Relaxed point defects in MgSiSeS2 (Cmc21)

Each is one defect in a periodic cell, named by the atoms that it adds and removes. Nearby atoms may have rearranged, and its site needn't be the most stable one. Unless it was free, the lattice is the bulk crystal's, which may come from another functional.

Si in place of one Mg atom (Mg25S52Se26Si27, charge +2), relaxed in r2SCAN+rVV10:
130
Lattice="9.0619 -9.9347 -6.0146 9.0619 9.9347 -6.0146 14.499 0 6.0146" pbc="T T T"
Se 18.135 1.336 -10.49
S 16.327 -2.297 -10.277
Si 16.293 2.371 -9.403
Mg 14.524 -3.507 -9.049
S 12.701 -4.285 -7.37
S 16.337 2.313 -7.356
S 19.918 2.312 -7.355
S 14.508 5.644 -7.353
S 16.312 -4.272 -7.345
S 12.691 2.248 -7.261
S 23.569 2.264 -7.261
Se 14.49 -1.215 -7.231
Se 18.119 -1.207 -7.234
Se 21.764 -1.215 -7.2
Se 25.362 -1.22 -7.196
Si 12.701 -2.419 -6.334
Si 16.308 -2.395 -6.333
Si 19.934 -2.389 -6.334
Si 23.562 -2.42 -6.309
Si 10.874 7.516 -6.317
Mg 12.757 -6.404 -6.02
Mg 16.323 -6.441 -6.017
Mg 10.867 3.465 -6.011
Mg 14.485 3.47 -6.013
Mg 18.126 3.499 -6.01
Mg 21.763 3.475 -6.015
S 7.392 -5.684 -4.497
S 10.748 -5.684 -4.497
S 21.771 -5.666 -4.359
S 16.305 4.234 -4.354
S 19.946 4.231 -4.353
Se 12.714 -8.724 -4.26
S 14.488 -5.674 -4.311
S 18.145 -5.69 -4.338
S 12.681 -2.336 -4.271
S 16.303 -2.293 -4.267
S 19.918 -2.289 -4.265
S 27.207 -2.297 -4.264
Se 28.995 1.211 -4.261
S 9.048 4.229 -4.33
S 12.678 4.235 -4.333
S 23.572 4.24 -4.335
S 10.872 7.64 -4.253
S 14.501 7.619 -4.263
S 18.127 7.622 -4.261
S 23.564 -2.352 -4.227
S 9.06 -2.298 -4.213
Se 7.23 1.173 -4.201
Se 10.864 1.172 -4.209
Se 14.494 1.176 -4.223
Se 18.127 1.185 -4.24
Se 21.754 1.173 -4.232
Se 25.377 1.188 -4.217
Si 10.912 -7.562 -3.388
Si 14.53 -7.556 -3.306
Si 18.132 -7.544 -3.298
Si 5.442 2.38 -3.299
Si 9.055 2.358 -3.31
Si 12.68 2.359 -3.321
Si 16.31 2.357 -3.336
Si 19.943 2.354 -3.33
Si 23.556 2.364 -3.316
Si 27.173 2.371 -3.307
Mg 7.246 -3.467 -2.974
Mg 10.875 -3.466 -2.976
Mg 14.51 -3.485 -2.991
Mg 18.105 -3.494 -3.028
Mg 21.702 -3.505 -3.04
Mg 25.423 -3.51 -3.04
Mg 9.065 6.414 -3.02
Mg 12.681 6.424 -3.021
Mg 16.313 6.421 -3.023
Mg 19.938 6.41 -3.019
Mg 23.563 6.408 -3.008
S 19.926 -4.282 -1.354
S 9.062 -4.279 -1.34
S 12.68 -4.29 -1.346
S 16.319 -4.277 -1.326
S 16.32 2.266 -1.263
S 19.935 2.258 -1.26
S 23.56 2.262 -1.252
S 21.744 5.643 -1.332
S 25.372 5.643 -1.319
S 10.876 5.668 -1.332
S 14.499 5.66 -1.347
S 18.117 5.66 -1.338
S 18.132 -7.656 -1.23
S 21.876 -7.48 -1.182
S 25.256 -7.48 -1.18
S 23.563 -4.433 -1.213
Se 21.788 -1.311 -1.227
Se 25.333 -1.315 -1.233
Se 3.624 -1.236 -1.201
Se 7.25 -1.216 -1.197
Se 10.879 -1.212 -1.195
Se 14.498 -1.221 -1.204
Se 18.127 -1.21 -1.197
S 5.436 2.277 -1.229
S 9.055 2.263 -1.239
S 12.683 2.261 -1.248
Se 19.943 8.708 -1.209
Se 23.563 8.692 -1.215
Si 5.442 -2.413 -0.311
Si 9.066 -2.401 -0.31
Si 12.688 -2.414 -0.313
Si 16.312 -2.403 -0.305
Si 19.919 -2.417 -0.315
Si 18.126 7.534 -0.317
Si 21.747 7.516 -0.314
Si 23.56 -2.457 -0.246
Mg 14.503 3.489 -0.076
Mg 16.312 -6.445 0.011
Mg 19.879 -6.405 -0.005
Si 23.566 -6.418 -0.012
Mg 10.872 3.49 -0.039
Mg 18.132 3.484 -0.04
Mg 21.748 3.467 -0.01
S 18.16 -5.677 1.71
S 19.937 -2.335 1.749
S 19.915 4.232 1.671
S 16.292 4.263 1.654
S 12.69 -2.33 1.75
S 16.309 -2.309 1.76
Se 7.274 1.194 1.804
Se 14.498 1.176 1.85
Se 10.927 1.176 1.936
Se 18.072 1.174 1.944
Si 12.734 2.427 2.68
Si 16.265 2.423 2.681
Mg 18.109 -3.494 3.028

One Mg vacancy (Mg25S52Se26Si26, charge -2), relaxed in r2SCAN+rVV10:
129
Lattice="9.0619 -9.9347 -6.0146 9.0619 9.9347 -6.0146 14.499 0 6.0146" pbc="T T T"
S 16.304 -2.309 -10.279
Se 18.124 1.118 -10.113
Si 16.367 2.419 -9.353
Mg 14.481 -3.501 -9.02
S 16.313 -4.262 -7.353
S 14.496 5.689 -7.35
S 12.693 -4.261 -7.341
S 12.692 2.326 -7.294
S 16.307 2.301 -7.262
S 19.949 2.302 -7.26
S 23.569 2.328 -7.287
Se 10.88 -1.187 -7.208
Se 14.504 -1.204 -7.219
Se 18.131 -1.212 -7.217
Se 21.743 -1.216 -7.229
Se 25.375 -1.214 -7.228
Si 12.675 -2.385 -6.331
Si 16.313 -2.391 -6.329
Si 19.937 -2.403 -6.319
Si 23.558 -2.395 -6.328
Si 10.871 7.558 -6.339
Mg 18.129 3.478 -6.051
Mg 12.524 -6.466 -6.032
Mg 16.278 -6.444 -6.018
Mg 10.886 3.506 -6.035
Mg 14.519 3.502 -6.048
Mg 21.744 3.501 -6.043
S 14.465 -5.674 -4.371
S 9.076 4.27 -4.351
S 12.699 4.266 -4.353
S 7.257 -5.668 -4.305
S 10.863 -5.666 -4.302
S 18.102 -5.673 -4.348
S 21.73 -5.69 -4.338
S 9.061 -2.269 -4.28
S 12.683 -2.288 -4.262
S 16.313 -2.31 -4.262
S 19.966 -2.331 -4.255
S 23.558 -2.303 -4.268
S 27.156 -2.326 -4.256
S 16.323 4.265 -4.342
S 19.937 4.269 -4.34
S 23.565 4.268 -4.35
S 10.875 7.623 -4.27
S 14.496 7.634 -4.261
S 18.119 7.639 -4.257
Se 12.658 -8.729 -4.203
Se 7.25 1.213 -4.221
Se 10.878 1.216 -4.221
Se 14.504 1.209 -4.222
Se 18.127 1.207 -4.209
Se 21.754 1.213 -4.211
Se 25.383 1.214 -4.219
Se 29.026 1.202 -4.213
Si 27.225 2.395 -3.353
Si 18.13 -7.552 -3.329
Si 10.819 -7.515 -3.336
Si 14.466 -7.541 -3.347
Si 5.418 2.384 -3.326
Si 9.059 2.395 -3.331
Si 12.694 2.395 -3.328
Si 16.314 2.395 -3.321
Si 19.939 2.398 -3.324
Si 23.573 2.396 -3.332
Mg 7.266 -3.539 -3.058
Mg 10.855 -3.537 -3.055
Mg 14.482 -3.519 -3.034
Mg 18.135 -3.509 -3.012
Mg 21.799 -3.549 -2.96
Mg 25.321 -3.545 -2.961
Mg 9.06 6.441 -3.01
Mg 12.689 6.432 -3.01
Mg 16.309 6.432 -3.009
Mg 19.933 6.442 -3.013
Mg 23.56 6.447 -3.02
S 18.17 -7.605 -1.262
S 21.858 -7.637 -1.264
S 25.259 -7.631 -1.263
S 9.058 -4.252 -1.322
S 16.299 -4.257 -1.344
S 19.924 -4.262 -1.328
S 23.56 -4.293 -1.289
S 12.679 -4.245 -1.328
S 5.391 2.328 -1.261
S 9.053 2.319 -1.266
S 12.684 2.31 -1.266
S 16.306 2.305 -1.258
S 19.937 2.313 -1.258
S 23.563 2.315 -1.262
S 10.872 5.665 -1.339
S 14.499 5.663 -1.327
S 18.129 5.669 -1.334
S 21.752 5.681 -1.337
S 25.374 5.684 -1.347
Se 3.619 -1.186 -1.206
Se 7.243 -1.196 -1.202
Se 10.868 -1.198 -1.2
Se 14.496 -1.196 -1.206
Se 18.121 -1.206 -1.208
Se 21.741 -1.189 -1.195
Se 19.931 8.734 -1.199
Si 5.429 -2.38 -0.317
Si 9.054 -2.383 -0.313
Si 12.683 -2.378 -0.314
Si 16.308 -2.386 -0.324
Si 19.948 -2.388 -0.318
Si 23.56 -2.435 -0.343
Si 18.122 7.538 -0.305
Si 21.752 7.557 -0.317
Mg 20.097 -6.466 -0.022
Mg 16.341 -6.439 -0.022
Mg 10.873 3.49 0.018
Mg 14.496 3.482 0.044
Mg 18.114 3.492 0.017
Mg 21.748 3.503 -0.004
S 18.145 -5.673 1.639
S 16.313 -2.301 1.745
Se 14.499 1.218 1.747
Se 18.134 1.217 1.749
S 16.325 4.247 1.677
S 19.951 4.266 1.673
S 12.682 -2.287 1.755
S 19.939 -2.29 1.75
Se 7.237 1.213 1.801
Se 10.859 1.219 1.753
Si 12.692 2.367 2.742
Si 16.303 2.371 2.743
Mg 18.137 -3.514 2.975
Se 14.497 -1.184 4.811
